Relaxed point defects in SmZnAsO (R-3m)

Each is one defect in a periodic cell, named by the atoms that it adds and removes. Nearby atoms may have rearranged, and its site needn't be the most stable one. Unless it was free, the lattice is the bulk crystal's, which may come from another functional.

Zn in place of one As atom (As13O14Sm14Zn15, charge +3), loosely relaxed in r2SCAN:
56
Lattice="-10.0188 -3.4706 0 -8.0151 6.9413 0 -2.0038 -1.1569 -10.4514" pbc="T T T"
O -10.06 -3.504 -9.567
O -16.02 -0.004 -9.619
O -12.022 0.006 -9.608
O -8.021 0.002 -9.596
O -3.952 -0.023 -9.579
O -14.037 3.483 -9.613
O -10.019 3.533 -9.575
Sm -12.01 -2.261 -9.084
Sm -17.979 1.121 -9.084
Sm -6.003 1.148 -9.058
Sm -14.019 1.17 -9.074
Sm -12.069 4.606 -9.117
Sm -8.027 -2.312 -9.05
Sm -10.016 1.176 -9.048
As -10.052 -1.157 -6.968
As -13.966 -1.148 -6.967
As -6.007 -1.149 -6.966
As -16.026 2.241 -6.96
As -8.012 2.331 -6.971
As -12.023 2.357 -6.968
Zn -10.007 5.808 -6.565
Zn -9.773 -3.351 -6.06
Zn -12.008 0.028 -6.083
Zn -8.038 0.008 -6.108
Zn -4.178 0.115 -6.079
Zn -10.005 3.313 -6.098
Zn -5.993 3.413 -6.098
Zn -14.041 3.479 -6.115
Zn -6.062 -1.187 -4.334
Zn -14.003 -1.115 -4.328
Zn -10.035 -1.105 -4.327
Zn -16 2.26 -4.324
Zn -12.074 2.312 -4.332
Zn -7.969 2.295 -4.338
Zn -10.031 5.775 -3.962
As -10.003 -3.451 -3.6
As -4.034 0.013 -3.601
As -10.015 3.452 -3.601
As -12.019 0.023 -3.519
As -8.017 0.005 -3.535
As -14.051 3.474 -3.53
As -6.002 3.456 -3.516
Sm -14.011 1.148 -1.466
Sm -10.012 1.166 -1.452
Sm -12.069 4.617 -1.454
Sm -8.011 -2.311 -1.426
Sm -6.025 1.167 -1.425
Sm -1.995 1.187 -1.436
Sm -7.997 4.63 -1.43
O -6.037 -1.163 -0.879
O -10.011 -1.143 -0.907
O -16.023 2.304 -0.905
O -12.009 2.328 -0.898
O -8.016 2.342 -0.881
O -3.991 2.28 -0.884
O -10.041 5.78 -0.942

Zn in place of one As atom (As13O14Sm14Zn15, charge -1), loosely relaxed in r2SCAN:
56
Lattice="-10.0188 -3.4706 0 -8.0151 6.9413 0 -2.0038 -1.1569 -10.4514" pbc="T T T"
O -9.948 -3.423 -9.64
O -16.004 0.017 -9.568
O -12.013 0.035 -9.572
O -8.018 0.033 -9.576
O -4.078 0.062 -9.629
O -14.031 3.472 -9.57
O -10.019 3.457 -9.586
Sm -12.007 -2.379 -9.031
Sm -7.992 -2.295 -9.024
Sm -18.054 1.225 -9.011
Sm -14.009 1.167 -9.012
Sm -10.024 1.168 -9.015
Sm -6.02 1.186 -9.023
Sm -11.989 4.691 -9.004
Zn -10.006 5.801 -7.072
As -13.979 -1.293 -6.89
As -10.044 -1.218 -6.918
As -6.113 -1.12 -6.924
As -15.956 2.275 -6.922
As -11.988 2.342 -6.896
As -8.112 2.438 -6.887
Zn -10.055 -3.648 -6.202
Zn -3.989 -0.245 -6.131
Zn -12.034 -0.011 -6.126
Zn -8.114 0.064 -6.127
Zn -5.98 3.41 -6.134
Zn -14.011 3.493 -6.133
Zn -10.099 3.601 -5.965
Zn -9.976 5.813 -4.54
Zn -10.014 -1.196 -4.331
Zn -6.011 -1.109 -4.321
Zn -12.004 2.323 -4.279
Zn -4.004 2.277 -4.303
Zn -16.039 2.353 -4.325
Zn -8.032 2.359 -4.28
As -10.008 -3.459 -3.455
As -12.014 0.013 -3.513
As -8.022 0.035 -3.521
As -3.98 -0.009 -3.483
As -14.014 3.505 -3.518
As -5.994 3.5 -3.518
As -10.02 3.526 -3.429
Sm -8 -2.289 -1.468
Sm -2.011 1.167 -1.458
Sm -14.017 1.189 -1.426
Sm -10.014 1.173 -1.413
Sm -6 1.174 -1.439
Sm -12.006 4.662 -1.417
Sm -8.018 4.661 -1.421
O -10.014 -1.15 -0.867
O -5.988 -1.121 -0.87
O -16.006 2.334 -0.854
O -12.019 2.314 -0.854
O -7.999 2.302 -0.861
O -4.037 2.36 -0.869
O -10.004 5.816 -0.844

Zn in place of one As atom (As13O14Sm14Zn15, charge -3), loosely relaxed in r2SCAN:
56
Lattice="-10.0188 -3.4706 0 -8.0151 6.9413 0 -2.0038 -1.1569 -10.4514" pbc="T T T"
O -9.95 -3.414 -9.611
O -16 0.006 -9.557
O -8.005 0.005 -9.583
O -12.025 0.063 -9.573
O -4.088 0.064 -9.618
O -10.012 3.388 -9.624
O -14.061 3.462 -9.568
Sm -7.997 -2.31 -9.004
Sm -10.024 1.136 -9.008
Sm -14.024 1.167 -8.965
Sm -6.022 1.183 -8.997
Sm -12.024 -2.393 -8.938
Sm -18.107 1.201 -8.93
Sm -11.93 4.673 -8.918
Zn -10.015 5.782 -7.102
As -14.076 -1.157 -6.906
As -6.021 -1.166 -6.909
As -10.005 -1.148 -6.915
As -12.005 2.262 -6.908
As -7.99 2.287 -6.907
As -16.008 2.364 -6.902
Zn -10 3.613 -6.268
Zn -10.153 -3.537 -6.224
Zn -3.878 -0.07 -6.246
Zn -12.042 -0.039 -6.143
Zn -8.004 -0.008 -6.126
Zn -16.042 0.056 -6.133
Zn -13.977 3.47 -6.135
Zn -10.024 5.798 -4.621
Zn -10.02 -1.188 -4.322
Zn -5.97 -1.12 -4.318
Zn -11.971 2.341 -4.326
Zn -4.026 2.277 -4.315
Zn -16.063 2.372 -4.317
Zn -8.073 2.355 -4.318
As -12.029 0.019 -3.507
As -8.015 0.023 -3.509
As -14.009 3.491 -3.502
As -6.017 3.499 -3.512
As -10.04 -3.458 -3.448
As -3.982 0.007 -3.447
As -10.031 3.525 -3.448
Sm -8.023 -2.308 -1.424
Sm -14.038 1.193 -1.39
Sm -10.025 1.177 -1.409
Sm -5.994 1.16 -1.444
Sm -2.008 1.162 -1.432
Sm -8.038 4.646 -1.438
Sm -11.984 4.656 -1.402
O -5.99 -1.134 -0.865
O -7.998 2.272 -0.866
O -4.044 2.364 -0.86
O -10.015 -1.153 -0.831
O -16.027 2.324 -0.827
O -12.035 2.311 -0.84
O -9.995 5.808 -0.806

Zn in place of one As atom (As13O14Sm14Zn15, charge +2, atomic moments summing to 0.5 μB), loosely relaxed in r2SCAN:
56
Lattice="-10.0188 -3.4706 0 -8.0151 6.9413 0 -2.0038 -1.1569 -10.4514" pbc="T T T"
O -10.007 -3.468 -9.609
O -16.017 -0.002 -9.604
O -12.023 0.012 -9.599
O -8.014 0.006 -9.585
O -3.986 0.002 -9.593
O -14.026 3.479 -9.598
O -10.021 3.492 -9.592
Sm -12.005 -2.295 -9.092
Sm -18.01 1.151 -9.093
Sm -14.017 1.169 -9.053
Sm -12.037 4.628 -9.098
Sm -8.008 -2.311 -9.041
Sm -10.019 1.17 -9.034
Sm -6.001 1.156 -9.041
As -10.048 -1.175 -6.955
As -13.955 -1.194 -6.94
As -5.981 -1.126 -6.942
As -16.034 2.241 -6.949
As -12.004 2.373 -6.939
As -8.049 2.356 -6.946
Zn -9.968 5.824 -6.851
Zn -12.008 0.032 -6.088
Zn -8.038 0.015 -6.109
Zn -5.989 3.398 -6.108
Zn -14.047 3.49 -6.124
Zn -9.804 -3.377 -6.024
Zn -4.064 0.036 -6.002
Zn -10.02 3.422 -6.024
Zn -6.042 -1.161 -4.323
Zn -14.02 -1.142 -4.32
Zn -10.037 -1.141 -4.3
Zn -16.018 2.271 -4.303
Zn -12.051 2.313 -4.318
Zn -8.011 2.307 -4.325
Zn -10.088 5.749 -4.348
As -10.06 -3.488 -3.575
As -12.027 0.017 -3.517
As -8.025 0.006 -3.534
As -4.026 0.01 -3.505
As -14.046 3.479 -3.534
As -10.025 3.468 -3.512
As -6.013 3.452 -3.519
Sm -8 -2.308 -1.452
Sm -14.022 1.158 -1.457
Sm -10.019 1.159 -1.446
Sm -6.019 1.164 -1.425
Sm -2.01 1.169 -1.446
Sm -12.036 4.628 -1.445
Sm -8.017 4.628 -1.444
O -10.011 -1.161 -0.912
O -6.02 -1.158 -0.874
O -16.035 2.313 -0.91
O -12.02 2.315 -0.879
O -8.013 2.319 -0.872
O -4.007 2.308 -0.873
O -10.025 5.787 -0.904

Zn in place of one As atom (As13O14Sm14Zn15, charge -2, atomic moments summing to 0.6 μB), loosely relaxed in r2SCAN:
56
Lattice="-10.0188 -3.4706 0 -8.0151 6.9413 0 -2.0038 -1.1569 -10.4514" pbc="T T T"
O -9.945 -3.419 -9.623
O -16.005 0.015 -9.565
O -12.021 0.042 -9.566
O -8.01 0.02 -9.577
O -4.084 0.06 -9.623
O -10.019 3.42 -9.605
O -14.041 3.467 -9.575
Sm -12.015 -2.4 -8.982
Sm -7.992 -2.301 -9.019
Sm -10.024 1.149 -9.014
Sm -18.087 1.216 -8.976
Sm -14.018 1.164 -8.993
Sm -6.022 1.189 -9.011
Sm -11.963 4.682 -8.967
Zn -10.016 5.79 -7.087
As -14.022 -1.216 -6.9
As -10.03 -1.185 -6.911
As -6.067 -1.145 -6.914
As -15.982 2.322 -6.914
As -11.991 2.309 -6.903
As -8.047 2.358 -6.899
Zn -10.103 -3.595 -6.21
Zn -3.936 -0.148 -6.184
Zn -12.035 -0.016 -6.128
Zn -8.06 0.026 -6.124
Zn -13.992 3.48 -6.131
Zn -5.996 3.473 -6.137
Zn -10.044 3.609 -6.106
Zn -10 5.814 -4.585
Zn -10.018 -1.19 -4.321
Zn -5.989 -1.119 -4.317
Zn -11.99 2.329 -4.303
Zn -4.011 2.276 -4.308
Zn -16.053 2.365 -4.32
Zn -8.05 2.353 -4.301
As -12.021 0.015 -3.506
As -8.017 0.026 -3.511
As -3.983 -0.003 -3.467
As -14.01 3.494 -3.507
As -10.026 3.523 -3.455
As -6.002 3.498 -3.519
As -10.027 -3.454 -3.448
Sm -8.016 -2.299 -1.441
Sm -14.022 1.185 -1.411
Sm -10.022 1.18 -1.405
Sm -5.997 1.164 -1.437
Sm -2.007 1.164 -1.445
Sm -12 4.663 -1.419
Sm -8.027 4.655 -1.432
O -5.991 -1.132 -0.87
O -7.998 2.289 -0.866
O -4.039 2.36 -0.864
O -10.016 -1.147 -0.845
O -16.013 2.325 -0.842
O -12.028 2.32 -0.849
O -10.003 5.81 -0.828

Zn in place of one Sm atom (As14O14Sm13Zn15, charge -1), loosely relaxed in r2SCAN:
56
Lattice="-10.0188 -3.4706 0 -8.0151 6.9413 0 -2.0038 -1.1569 -10.4514" pbc="T T T"
O -10.015 -3.455 -9.601
O -16.04 0 -9.594
O -12.023 -0.008 -9.599
O -8.036 0.012 -9.6
O -4.007 0.323 -9.611
O -14.309 3.296 -9.609
O -9.779 3.344 -9.606
Sm -12.026 -2.298 -9.027
Sm -8.024 -2.321 -9.02
Sm -14.048 1.133 -9.023
Sm -18.022 1.161 -9.021
Sm -10.013 1.151 -9.029
Sm -6.014 1.169 -9.027
Zn -11.971 4.463 -8.967
As -12.032 2.446 -7.077
As -5.918 -1.212 -7.044
As -10.096 5.731 -7.034
As -14.019 -1.136 -6.888
As -10.013 -1.149 -6.916
As -16.066 2.32 -6.882
As -8.002 2.296 -6.901
Zn -10.107 -3.482 -6.174
Zn -7.928 -0.043 -6.191
Zn -12.006 0.095 -6.197
Zn -3.992 0.005 -6.129
Zn -14.045 3.475 -6.127
Zn -10.004 3.47 -6.119
Zn -6.013 3.483 -6.093
Zn -5.975 -1.151 -4.366
Zn -10.031 5.783 -4.368
Zn -10.023 -1.169 -4.331
Zn -14.036 -1.15 -4.303
Zn -16.06 2.325 -4.305
Zn -12.016 2.35 -4.339
Zn -8.025 2.311 -4.319
As -12.021 0.03 -3.564
As -7.995 -0.008 -3.56
As -10.056 -3.468 -3.497
As -3.987 0.002 -3.497
As -14.019 3.49 -3.528
As -10.022 3.502 -3.499
As -6.028 3.486 -3.481
Sm -10.024 1.148 -1.453
Sm -8.007 -2.3 -1.448
Sm -14.027 1.159 -1.447
Sm -6.022 1.166 -1.445
Sm -8.011 4.633 -1.361
Sm -2.005 1.152 -1.342
Sm -12.036 4.631 -1.349
O -9.98 -1.15 -0.903
O -6.029 -1.122 -0.89
O -16.006 2.346 -0.89
O -12.005 2.273 -0.889
O -8.044 2.283 -0.892
O -4.041 2.32 -0.894
O -10.034 5.777 -0.551

Zn in place of one Sm atom (As14O14Sm13Zn15, charge -2, atomic moments summing to 0.6 μB), loosely relaxed in r2SCAN:
56
Lattice="-10.0188 -3.4706 0 -8.0151 6.9413 0 -2.0038 -1.1569 -10.4514" pbc="T T T"
O -10.007 -3.451 -9.587
O -16.033 0.004 -9.585
O -12.021 -0.005 -9.587
O -8.044 0.009 -9.59
O -4.014 0.387 -9.633
O -14.345 3.28 -9.634
O -9.738 3.322 -9.632
Zn -11.955 4.527 -9.075
Sm -12.025 -2.296 -9.018
Sm -8.02 -2.32 -9.015
Sm -14.041 1.143 -9.018
Sm -18.023 1.164 -9.02
Sm -10.016 1.158 -9.022
Sm -6.026 1.171 -9.022
As -5.961 -1.183 -7.012
As -12.023 2.368 -7.008
As -10.07 5.752 -7.006
As -10.016 -1.156 -6.897
As -14.02 -1.141 -6.876
As -16.056 2.324 -6.873
As -8.005 2.3 -6.891
Zn -7.946 -0.041 -6.152
Zn -4.001 -0.005 -6.153
Zn -14.015 3.484 -6.169
Zn -10.02 3.481 -6.151
Zn -10.097 -3.488 -6.134
Zn -12.007 0.076 -6.138
Zn -6.011 3.483 -6.101
Zn -6.009 -1.15 -4.389
Zn -12.014 2.288 -4.374
Zn -10.012 5.792 -4.37
Zn -14.037 -1.164 -4.298
Zn -10.026 -1.169 -4.318
Zn -16.042 2.335 -4.301
Zn -8.037 2.312 -4.315
As -10.033 -3.462 -3.468
As -12.026 -0.011 -3.49
As -8.013 -0.001 -3.522
As -4.002 -0.01 -3.509
As -14.001 3.484 -3.533
As -10.035 3.492 -3.512
As -6.028 3.486 -3.486
Sm -7.998 -2.299 -1.441
Sm -10.023 1.148 -1.444
Sm -14.024 1.163 -1.443
Sm -6.03 1.167 -1.441
Sm -2.009 1.163 -1.356
Sm -12.031 4.629 -1.37
Sm -8.012 4.638 -1.381
O -9.962 -1.153 -0.885
O -6.029 -1.108 -0.888
O -12.004 2.261 -0.885
O -8.052 2.278 -0.889
O -4.07 2.325 -0.888
O -15.989 2.36 -0.885
O -10.026 5.775 -0.739
